Relaxed structures: Pmn21 Cu2ZnSiS4(010) on Fd-3m Ge(111)

2 cells of Cu2ZnSiS4(010) on 6 of Ge(111), with [100] along [1-21]; the film is strained by −1.6% and −4.9% in the plane and +3.2% along its normal. The learned potential PET-MAD placed the film on the substrate, for up to three pairs of terminations. DFT then relaxed up to 6 Å on each side of the interface, with the rest of the substrate held and the rest of the film rigid, and the same atoms of each slab alone.

The interface (24 Cu, 84 Ge, 6 H, 48 S, 12 Si and 12 Zn atoms), relaxed in r2SCAN+rVV10:
186
Lattice="0 6.9296 0 -12.0024 0 0 0 0 56" pbc="T T F"
H -9.992 1.156 6.935
H -5.991 1.156 6.935
H -1.99 1.156 6.935
H -11.992 4.621 6.935
H -7.991 4.621 6.935
H -3.99 4.621 6.935
Ge -9.993 1.157 8.477
Ge -5.992 1.157 8.477
Ge -1.992 1.157 8.477
Ge -11.994 4.622 8.477
Ge -7.993 4.622 8.477
Ge -3.992 4.622 8.477
Ge -11.994 2.312 9.256
Ge -7.994 2.312 9.256
Ge -3.993 2.312 9.256
Ge -9.994 5.776 9.256
Ge -5.993 5.776 9.256
Ge -1.992 5.776 9.256
Ge -11.995 2.311 11.701
Ge -7.994 2.311 11.701
Ge -3.993 2.311 11.701
Ge -9.994 5.775 11.701
Ge -5.994 5.775 11.701
Ge -1.993 5.775 11.701
Ge -11.995 0.001 12.523
Ge -7.995 0.001 12.523
Ge -3.994 0.001 12.523
Ge -9.995 3.465 12.523
Ge -5.994 3.465 12.523
Ge -1.994 3.465 12.523
Ge -8.002 0 14.972
Ge -4.001 0 14.972
Ge 0 0 14.972
Ge -10.002 3.465 14.972
Ge -6.001 3.465 14.972
Ge -2 3.465 14.972
Ge -10.002 1.155 15.789
Ge -6.001 1.155 15.789
Ge -2 1.155 15.789
Ge -8.002 4.62 15.789
Ge -4.001 4.62 15.789
Ge 0 4.62 15.789
Ge -10.002 1.155 18.239
Ge -6.001 1.155 18.239
Ge -2 1.155 18.239
Ge -8.002 4.62 18.239
Ge -4.001 4.62 18.239
Ge 0 4.62 18.239
Ge -8.002 2.31 19.055
Ge -4.001 2.31 19.055
Ge 0 2.31 19.055
Ge -10.002 5.775 19.055
Ge -6.001 5.775 19.055
Ge -2 5.775 19.055
Ge -8.002 2.31 21.505
Ge -4.001 2.31 21.505
Ge 0 2.31 21.505
Ge -10.002 5.775 21.505
Ge -6.001 5.775 21.505
Ge -2 5.775 21.505
Ge -8.002 0 22.322
Ge -4.001 0 22.322
Ge 0 0 22.322
Ge -10.002 3.465 22.322
Ge -6.001 3.465 22.322
Ge -2 3.465 22.322
Ge -7.97 0.023 24.783
Ge -3.995 0.01 24.775
Ge -5.977 3.443 24.753
Ge -9.991 3.464 24.785
Ge -1.975 3.476 24.788
Ge -11.975 6.905 24.777
Ge -1.968 1.141 25.537
Ge -7.958 4.617 25.514
Ge -9.989 1.148 25.601
Ge -4.002 4.625 25.558
Ge -5.972 1.163 25.657
Ge -11.975 4.613 25.663
Ge -8.046 4.644 27.943
Ge -2.063 1.135 27.98
Ge -3.981 4.551 28.014
Ge -9.961 1.043 28.086
Ge -5.936 1.302 28.152
Ge -11.952 4.703 28.161
Ge 0 2.279 28.688
Ge -5.993 5.817 28.658
Ge -8.063 2.37 28.842
Ge -2.071 5.775 28.851
Ge -3.867 2.355 29.068
Ge -9.881 5.731 29.089
Cu -2.772 2.425 31.175
S -0.455 2.401 31.173
Cu -8.503 2.51 31.222
Cu -2.509 5.802 31.222
Cu -8.777 5.853 31.19
S -6.463 5.923 31.173
S -6.293 2.411 31.336
S -0.296 5.988 31.316
S -3.532 0.595 32.295
Si -11.655 0.743 32.347
Si -5.66 0.681 32.318
S -9.525 0.781 32.283
Zn -11.644 4.172 32.514
S -3.34 4.14 32.599
S -9.346 4.165 32.62
Zn -5.638 4.207 32.563
S -6.356 0.64 34.332
Zn -8.658 0.72 34.415
Zn -2.658 0.694 34.42
S -0.353 0.783 34.355
Si -8.654 4.174 34.634
Si -2.65 4.163 34.617
S -0.521 4.195 34.635
S -6.525 4.157 34.67
Cu -5.591 2.344 35.652
Cu -11.572 2.436 35.692
S -9.342 2.491 35.74
S -3.352 2.479 35.723
S -3.34 5.844 35.732
S -9.358 5.868 35.723
Cu -5.571 5.938 35.692
Cu -11.597 5.992 35.654
S -6.352 2.378 37.809
S -0.351 2.378 37.809
S -6.355 5.97 37.811
S -0.354 5.97 37.811
Cu -8.597 2.49 37.88
Cu -2.596 2.49 37.88
Cu -8.603 5.851 37.878
Cu -2.602 5.851 37.878
Si -11.659 0.708 38.928
S -9.536 0.708 38.912
Si -5.658 0.708 38.928
S -3.534 0.708 38.912
Zn -11.695 4.173 39.095
Zn -5.694 4.173 39.095
S -9.383 4.173 39.202
S -3.382 4.173 39.202
S -6.383 0.709 40.93
S -0.382 0.709 40.93
Zn -8.692 0.709 41.044
Zn -2.691 0.709 41.044
Si -8.662 4.174 41.206
S -6.537 4.173 41.225
Si -2.66 4.174 41.206
S -0.536 4.173 41.225
Cu -11.601 2.386 42.255
Cu -5.6 2.386 42.255
S -9.355 2.505 42.326
S -3.353 2.505 42.326
S -9.357 5.843 42.324
S -3.355 5.843 42.324
Cu -11.602 5.96 42.256
Cu -5.6 5.96 42.256
S -6.369 2.423 44.377
S -0.368 2.423 44.377
S -6.373 5.937 44.378
S -0.372 5.937 44.378
Cu -8.611 2.53 44.487
Cu -2.609 2.53 44.487
Cu -8.616 5.817 44.483
Cu -2.614 5.817 44.483
Si -11.68 0.714 45.425
Si -5.678 0.714 45.425
S -9.555 0.711 45.458
S -3.554 0.711 45.458
Zn -11.684 4.18 45.741
Zn -5.682 4.18 45.741
S -9.371 4.177 45.863
S -3.37 4.177 45.863
S -6.469 0.714 47.394
S -0.468 0.714 47.394
Zn -8.832 0.716 47.652
Zn -2.831 0.716 47.652
Si -8.688 4.179 47.909
S -6.542 4.177 47.901
Si -2.687 4.179 47.909
S -0.541 4.177 47.901
Cu -11.309 2.36 48.278
Cu -5.308 2.36 48.278
Cu -11.313 5.995 48.275
Cu -5.312 5.995 48.275
S -9.287 2.498 49.055
S -3.285 2.498 49.055
S -9.289 5.86 49.052
S -3.288 5.86 49.052

The strained slab of Pmn21 Cu2ZnSiS4(010) alone (24 Cu, 48 S, 12 Si and 12 Zn atoms), relaxed in r2SCAN+rVV10:
96
Lattice="0 6.9296 0 -12.0024 0 0 0 0 32" pbc="T T F"
S -6.249 2.412 7.021
S -0.247 2.412 7.021
S -6.248 5.962 7.02
S -0.247 5.961 7.02
Cu -8.296 2.519 7.751
Cu -2.294 2.519 7.751
Cu -8.295 5.853 7.75
Cu -2.294 5.853 7.75
Si -11.657 0.722 8.16
S -9.508 0.721 8.177
Si -5.656 0.722 8.16
S -3.506 0.721 8.177
Zn -11.755 4.187 8.402
Zn -5.753 4.187 8.402
S -9.415 4.186 8.647
S -3.414 4.186 8.647
S -6.327 0.721 10.205
S -0.326 0.721 10.205
Zn -8.633 0.722 10.331
Zn -2.632 0.722 10.331
Si -8.636 4.186 10.629
S -6.51 4.186 10.585
Si -2.635 4.186 10.629
S -0.509 4.186 10.585
Cu -11.573 2.374 11.582
Cu -5.572 2.374 11.582
Cu -11.575 5.997 11.584
Cu -5.573 5.997 11.584
S -9.334 2.479 11.682
S -3.332 2.479 11.682
S -9.335 5.893 11.68
S -3.334 5.893 11.68
S -6.316 2.388 13.742
S -0.314 2.388 13.742
S -6.319 5.98 13.743
S -0.317 5.98 13.743
Cu -8.56 2.501 13.813
Cu -2.559 2.501 13.813
Cu -8.566 5.862 13.81
Cu -2.565 5.862 13.81
S -9.499 0.719 14.845
S -3.498 0.719 14.845
Si -11.622 0.719 14.861
Si -5.621 0.719 14.861
Zn -11.659 4.184 15.028
Zn -5.657 4.184 15.028
S -9.347 4.183 15.135
S -3.346 4.183 15.135
S -6.347 0.719 16.862
S -0.345 0.719 16.862
Zn -8.655 0.72 16.977
Zn -2.654 0.72 16.977
Si -8.625 4.185 17.138
Si -2.624 4.185 17.138
S -6.501 4.184 17.157
S -0.5 4.184 17.157
Cu -11.564 2.397 18.188
Cu -5.563 2.397 18.188
Cu -11.565 5.971 18.189
Cu -5.564 5.971 18.189
S -9.318 2.516 18.258
S -3.317 2.516 18.258
S -9.32 5.853 18.257
S -3.319 5.853 18.257
S -6.333 2.434 20.31
S -0.331 2.434 20.31
S -6.337 5.948 20.31
S -0.336 5.948 20.31
Cu -8.574 2.54 20.42
Cu -2.573 2.54 20.42
Cu -8.579 5.828 20.416
Cu -2.578 5.828 20.416
Si -11.643 0.724 21.358
S -9.518 0.721 21.39
Si -5.642 0.724 21.358
S -3.517 0.721 21.39
Zn -11.647 4.191 21.673
Zn -5.646 4.191 21.673
S -9.335 4.187 21.795
S -3.333 4.187 21.795
S -6.433 0.724 23.326
S -0.431 0.724 23.326
Zn -8.796 0.727 23.585
Zn -2.795 0.727 23.585
Si -8.652 4.189 23.842
S -6.506 4.187 23.834
Si -2.651 4.189 23.842
S -0.505 4.187 23.834
Cu -11.273 2.371 24.21
Cu -5.272 2.371 24.21
Cu -11.277 6.005 24.207
Cu -5.275 6.005 24.207
S -9.25 2.509 24.987
S -3.249 2.509 24.987
S -9.253 5.871 24.984
S -3.251 5.871 24.984
